Relaxed structures: Al0.8125Ga0.1875N/Al0.5Ga0.5N on AlN(10−10)

Each layer is strained to the substrate's lattice, and an alloy is one quasirandom cell.

A superlattice of the two layers (Al42Ga22N64), relaxed in r2SCAN:
128
Lattice="9.94 0 0 0 6.204 0 0 0 21.8362" pbc="T T T"
N 0.626 1.513 0.857
Al 3.705 1.546 0.891
N 5.586 1.548 0.943
Al 8.677 1.547 0.899
N 0.602 4.691 0.9
Al 3.719 4.658 0.903
N 5.597 4.655 0.947
Al 8.663 4.656 0.903
Al 1.235 0.002 1.791
N 3.122 0 1.805
Al 6.181 0.002 1.823
N 8.06 0.003 1.766
Ga 1.225 3.102 1.795
N 3.17 3.102 1.807
Al 6.189 3.099 1.819
N 8.086 3.098 1.8
N 0.591 3.137 3.62
Al 3.726 3.107 3.608
N 5.61 3.104 3.614
Al 8.648 3.104 3.607
N 0.675 6.171 3.58
Al 3.711 6.198 3.604
N 5.602 6.201 3.616
Ga 8.669 6.201 3.604
Ga 1.235 1.558 4.518
N 3.183 1.554 4.517
Al 6.174 1.551 4.52
N 8.06 1.581 4.53
Al 1.23 4.649 4.517
N 3.123 4.649 4.518
N 8.057 4.622 4.536
Al 6.177 4.652 4.523
N 5.608 1.549 6.319
N 0.59 1.585 6.337
Al 3.725 1.554 6.319
Al 8.647 1.552 6.314
N 0.616 4.62 6.298
Al 3.711 4.65 6.316
N 5.596 4.654 6.317
Al 8.662 4.651 6.312
Ga 1.22 0.001 7.237
N 3.17 0.004 7.227
Al 1.23 3.103 7.221
N 3.121 3.098 7.218
Al 6.176 3.103 7.216
N 8.055 3.105 7.177
Al 6.185 6.202 7.224
N 8.082 6.201 7.22
Al 3.729 0.011 9.027
N 5.609 0.003 9.023
Al 8.651 0.005 9.02
N 0.673 3.064 9.012
Al 3.713 3.091 9.017
N 5.6 3.099 9.011
Ga 8.67 3.095 9.009
N 0.592 0.039 9.068
N 3.133 1.549 9.946
N 8.042 1.521 9.93
Al 6.164 1.556 9.933
Al 6.177 4.648 9.92
N 3.171 4.655 9.897
N 8.06 4.681 9.921
Al 1.245 1.552 9.958
Ga 1.236 4.654 9.953
N 5.576 1.593 11.718
Ga 8.697 1.561 11.749
N 5.646 4.613 11.718
N 0.703 1.557 11.762
Al 3.697 1.557 11.761
N 0.683 4.649 11.806
Ga 3.713 4.646 11.763
Ga 8.68 4.642 11.755
Al 1.248 0.004 12.682
N 3.123 0.033 12.701
Ga 6.177 0.009 12.658
N 8.101 0.005 12.688
Al 1.237 3.099 12.697
N 3.108 3.067 12.713
Al 6.186 3.095 12.666
N 8.063 3.095 12.734
N 5.572 3.106 14.44
N 0.632 3.141 14.48
Al 3.705 3.109 14.501
Al 8.695 3.105 14.5
N 0.703 6.168 14.48
Al 3.688 6.196 14.503
N 5.555 6.201 14.482
Ga 8.711 6.199 14.504
Ga 1.242 1.56 15.426
N 3.17 1.556 15.399
Ga 6.189 1.555 15.412
N 8.129 1.583 15.419
Al 1.249 4.645 15.426
N 3.131 4.647 15.436
Ga 6.181 4.65 15.424
N 8.114 4.618 15.424
N 0.712 4.654 17.239
Ga 3.707 1.546 17.264
N 5.635 1.516 17.262
Ga 8.694 1.543 17.266
N 0.695 1.551 17.286
Al 3.689 4.657 17.253
N 5.565 4.69 17.26
Ga 8.711 4.66 17.258
Al 1.253 3.108 18.171
N 3.124 3.139 18.207
Ga 6.18 3.112 18.186
N 8.104 3.108 18.198
Al 1.241 6.2 18.175
N 3.108 6.166 18.211
Al 6.189 6.195 18.179
N 8.066 6.196 18.233
N 5.571 0.002 19.948
N 0.63 0.036 19.952
Al 3.701 0.001 19.999
Al 8.691 0.001 20.005
N 0.705 3.07 19.967
Al 3.683 3.1 20.01
N 5.554 3.099 20.009
Ga 8.711 3.1 20.02
Al 1.236 1.538 20.904
N 3.121 1.543 20.926
Ga 6.189 1.542 20.931
N 8.125 1.515 20.947
Ga 1.241 4.669 20.91
N 3.18 4.66 20.937
Ga 6.186 4.662 20.93
N 8.129 4.688 20.945
